Relaxed structures from a DFT study of the aqueous cleavage of the Ge-Ge bond of GeH2F-GeH3 (a cluster model of germanium) by F⁻; 3 further explicit waters

They can include metastable forms and fragments. Learned potentials proposed many of the starting structures.

The reactants' complex (2 F, 2 Ge, 11 H and 3 O atoms, charge -1, singlet), relaxed in B3LYP-D4 in a continuum of water:
18
pbc="F F F"
F 0.18 1.649 1.508
Ge -0.979 2.403 0.297
Ge -1.133 0.796 -1.527
F 1.447 -2.174 0.693
O -0.444 -1.107 2.154
O 2.436 0.229 0.393
O 0.349 -2.964 -1.507
H -0.28 3.738 -0.01
H -2.239 2.601 1.155
H -2.097 1.367 -2.581
H -1.68 -0.533 -0.981
H 0.259 0.589 -2.143
H -0.296 -0.156 2.014
H 0.265 -1.542 1.608
H 2.085 -0.697 0.492
H 1.73 0.788 0.757
H -0.372 -2.338 -1.666
H 0.77 -2.649 -0.655

The products' complex (2 F, 2 Ge, 11 H and 3 O atoms, charge -1, singlet), relaxed in B3LYP-D4 in a continuum of water:
18
pbc="F F F"
F 0.899 1.101 2.157
Ge 1.814 1.196 0.442
Ge -0.161 -2.004 -1.592
F 2.597 1.334 -1.31
O -2.336 0.618 0.209
O 0.178 1.533 -0.31
O -1.297 -0.383 2.636
H 2.606 2.411 0.937
H 2.236 -0.269 0.573
H -0.11 -1.977 -0.057
H -1.456 -1.327 -2.078
H -0.145 -3.464 -2.082
H -1.422 0.941 0
H 1.054 -1.259 -2.167
H -0.459 0.121 2.525
H 0.3 1.642 -1.267
H -2.501 -0.078 -0.444
H -1.798 -0.137 1.829

An intermediate (2 F, 2 Ge, 11 H and 3 O atoms, charge -1, singlet), relaxed in B3LYP-D4 in a continuum of water:
18
pbc="F F F"
F 0.174 -1.721 1.904
Ge -1.241 -0.67 0.921
Ge 0.056 1.355 1.289
F -2.624 0.318 -0.147
O -1.101 1.138 -2.166
O 1.213 -0.513 -2.245
O 2.151 -1.749 0.139
H -1.025 -1.593 -0.286
H -2.301 -1.095 1.95
H 0.442 1.459 2.781
H 1.36 1.338 0.467
H -0.738 2.622 0.907
H -0.814 2.033 -1.932
H -1.727 0.88 -1.445
H 1.452 -0.89 -1.371
H 0.41 0.032 -2.102
H 2.855 -1.187 0.494
H 1.456 -1.758 0.844

An intermediate (2 F, 2 Ge, 11 H and 3 O atoms, charge -1, singlet), relaxed in B3LYP-D4 in a continuum of water:
18
pbc="F F F"
F 1.593 -3.464 1.683
Ge 0.731 -2.407 0.417
Ge 1.249 1.846 -1.416
F 0.661 -1.05 1.608
O -0.271 -1.087 -0.941
O -2.551 -0.078 0.096
O -0.765 1.339 1.64
H -0.547 -3.231 0.373
H 1.914 -2.308 -0.534
H 0.697 2.804 -0.244
H 2.778 2.253 -1.176
H 1.001 2.931 -2.565
H 0.246 -0.249 -1.159
H -1.159 -0.762 -0.619
H -2.037 0.543 0.67
H -3.036 0.489 -0.523
H -0.291 1.899 0.995
H -0.212 0.533 1.693

An intermediate (2 F, 2 Ge, 11 H and 3 O atoms, charge -1, singlet), relaxed in B3LYP-D4 in a continuum of water:
18
pbc="F F F"
F 3.143 -1.911 0.854
Ge 1.305 -1.536 0.901
Ge 0.982 -0.887 -1.422
F -1.498 1.381 0.657
O -1.087 -1.068 1.184
O -2.185 1.548 -1.842
O 0.831 2.457 1.108
H 1.365 -0.465 1.999
H 0.836 -2.924 1.358
H -0.362 -1.431 -1.942
H 2.124 -1.47 -2.279
H 0.992 0.645 -1.559
H -1.609 -1.583 0.55
H -1.278 -0.102 0.964
H -2.981 2.097 -1.867
H -1.936 1.501 -0.877
H -0.058 2.043 0.933
H 1.415 1.704 1.279

A reactant or product on its own (2 F, 1 Ge and 2 H atoms, singlet), relaxed in B3LYP-D4 in a continuum of water:
5
pbc="F F F"
F 1.62 -0.408 -0.029
Ge -0.107 -0.021 0.137
F -0.442 0.639 -1.479
H -0.217 1.133 1.123
H -0.854 -1.342 0.248
